Relaxed surfaces of BaTa2O6 (Pmc21)

Miller indices refer to the conventional cell with roughly a = 3.9 Å, b = 6.2 Å, c = 10.4 Å. A slab's termination, or an adsorbate's site, needn't be the most stable one. Unless it was free, the lattice is the bulk crystal's, which may come from another functional.

A (010) slab (4 Ba, 24 O and 8 Ta atoms), relaxed in r2SCAN:
36
Lattice="3.916 0 0 0 10.3467 0 0 0 27.5222" pbc="T T F"
O 1.958 1.806 7.971
O 0 6.892 8.63
O 1.958 4.804 8.65
Ba 0 0.069 8.995
Ta 1.958 6.656 9.105
Ta 1.958 2.976 9.347
O 0 2.962 9.615
O 1.958 8.608 9.693
O 1.958 1.111 10.465
O 1.958 6.343 10.896
O 1.958 3.477 11.602
O 0 8.469 11.58
Ta 1.958 8.424 11.754
Ta 1.958 1.707 12.285
O 0 1.606 12.53
Ba 0 5.121 12.589
O 1.958 9.993 12.817
O 1.958 7.231 13.233
O 1.958 2.057 14.289
O 1.958 4.82 14.705
Ba 0 10.294 14.933
O 0 6.779 14.992
Ta 1.958 6.88 15.238
Ta 1.958 3.251 15.769
O 0 3.295 15.942
O 1.958 8.65 15.92
O 1.958 1.17 16.627
O 1.958 6.285 17.057
O 1.958 3.434 17.829
O 0 8.135 17.908
Ta 1.958 8.149 18.175
Ta 1.958 1.483 18.418
Ba 0 5.243 18.527
O 0 1.718 18.892
O 1.958 9.977 18.872
O 1.958 6.979 19.551

A (001) slab (2 Ba, 12 O and 4 Ta atoms), relaxed in r2SCAN with the first 6 atoms held:
18
Lattice="3.916 0 0 0 6.2311 0 0 0 24.9501" pbc="T T F"
O 1.958 5.861 10.984
O 0 1.388 11.506
Ta 1.958 1.566 11.474
O 1.958 3.461 11.877
Ba 0 5.038 13.073
O 1.958 1.009 13.41
O 1.958 5.166 8.267
Ba 0 0.553 8.696
O 1.958 2.227 9.527
Ta 1.958 4.213 9.892
O 0 4.264 9.933
O 1.958 4.135 14.774
O 0 2.153 14.924
Ta 1.958 1.936 15.22
O 1.958 0.306 16.075
Ta 1.958 4.647 16.57
O 1.958 2.797 16.971
O 0 4.811 16.958

A (021) slab (8 Ba, 48 O and 16 Ta atoms), relaxed in r2SCAN with the first 26 atoms held:
72
Lattice="3.916 0 0 0 21.6112 0 0 0 27.6721" pbc="T T F"
Ba 0 18.082 11.847
O 1.958 20.319 12.033
O 0 5.419 12.54
Ta 1.958 5.354 12.471
Ta 1.958 14.552 12.521
Ba 0 2.112 12.64
O 0 14.573 12.701
O 1.958 8.865 12.975
O 0 10.987 13.089
Ta 1.958 10.97 13.182
O 1.958 12.859 13.612
O 1.958 3.713 13.806
O 0 20.327 13.866
Ta 1.958 20.409 14.028
O 1.958 0.789 14.137
O 1.958 18.395 14.053
O 1.958 15.579 14.233
O 1.958 6.244 14.313
Ba 0 8.174 14.83
O 1.958 10.412 15.016
Ta 1.958 4.645 15.504
O 0 17.123 15.523
Ta 1.958 17.058 15.454
Ba 0 13.816 15.624
O 0 4.665 15.684
O 1.958 20.569 15.958
O 0 18.613 7.725
O 1.958 16.663 8.221
Ta 1.958 18.595 8.176
O 1.958 20.587 8.278
O 1.958 13.63 8.356
O 1.958 4.711 8.599
Ba 0 6.608 9.041
O 1.958 8.413 9.082
O 0 2.845 9.266
Ta 1.958 15.143 9.383
Ta 1.958 3.123 9.5
O 0 15.128 9.642
Ba 0 12.294 9.669
O 1.958 18.733 10.01
Ta 1.958 20.967 10.144
O 0 20.863 10.298
O 1.958 1.257 10.429
Ta 1.958 8.784 10.923
O 1.958 13.541 10.919
O 0 8.56 10.967
O 1.958 6.642 11.137
O 1.958 10.717 11.141
O 1.958 3.794 11.251
O 1.958 16.136 11.39
O 0 1.18 16.155
Ta 1.958 1.041 16.283
O 1.958 3.037 16.719
O 0 10.546 16.866
O 1.958 15.439 16.888
Ta 1.958 10.367 17.014
O 1.958 5.854 17.1
O 1.958 12.658 17.123
O 1.958 8.508 17.227
O 1.958 17.964 17.333
Ba 0 19.881 17.503
O 1.958 0.442 18.027
Ba 0 3.789 18.384
Ta 1.958 16.303 18.514
Ta 1.958 6.887 18.617
O 0 7.219 18.889
O 1.958 10.82 18.949
O 0 16.703 18.899
Ta 1.958 12.723 18.963
O 0 12.783 19.302
O 1.958 14.683 19.464
O 1.958 5.322 19.591

A (013) slab (8 Ba, 48 O and 16 Ta atoms), relaxed in r2SCAN with the first 30 atoms held:
72
Lattice="3.916 0 0 0 21.3657 0 0 0 27.6426" pbc="T T F"
O 1.958 19.344 11.71
Ba 0 17.385 11.994
O 0 10.357 12.225
O 0 13.589 12.154
Ta 1.958 13.643 12.232
Ba 0 7.34 12.347
Ta 1.958 10.528 12.284
Ta 1.958 21.197 12.276
O 0 21.337 12.39
Ta 1.958 3.673 12.627
O 0 3.768 12.631
O 1.958 1.762 12.785
O 1.958 5.597 13.324
O 1.958 11.991 13.554
O 1.958 9.104 13.708
O 1.958 14.524 13.935
O 1.958 17.482 13.989
O 1.958 20.747 14.239
O 1.958 3.43 14.728
Ba 0 1.471 15.011
O 0 15.809 15.243
O 0 19.041 15.171
Ta 1.958 19.094 15.249
Ta 1.958 5.283 15.293
Ta 1.958 15.98 15.301
O 0 5.423 15.408
Ba 0 12.792 15.364
Ta 1.958 9.125 15.644
O 0 9.219 15.648
O 1.958 7.214 15.802
O 1.958 6.725 7.923
O 1.958 3.551 8.188
O 1.958 9.938 8.206
O 1.958 13.845 8.713
O 0 15.877 9.016
Ta 1.958 5.229 9.105
Ta 1.958 8.273 9.101
Ba 0 11.281 9.092
O 0 5.059 9.332
O 0 8.383 9.299
Ta 1.958 15.519 9.277
O 0 19.65 9.314
Ba 0 2.459 9.377
O 1.958 17.685 9.704
Ta 1.958 19.542 9.762
O 1.958 0.071 10.296
O 1.958 6.685 10.53
O 1.958 3.786 10.777
O 1.958 9.278 10.881
O 1.958 12.102 11.028
O 1.958 15.362 11.169
O 1.958 11.06 16.519
O 1.958 14.439 16.617
O 1.958 17.428 16.574
O 1.958 1.738 16.872
O 1.958 20.097 16.85
O 1.958 4.876 17.299
Ba 0 6.791 17.726
O 1.958 8.788 17.799
Ta 1.958 2.957 18.21
O 0 21.281 18.287
Ta 1.958 10.691 18.371
O 0 3.354 18.457
O 0 14.176 18.454
Ta 1.958 14.35 18.521
Ta 1.958 21.151 18.527
Ba 0 17.938 18.601
O 0 10.478 18.757
O 1.958 12.432 19.111
O 1.958 16.014 19.26
O 1.958 1.563 19.483
O 1.958 19.664 19.558
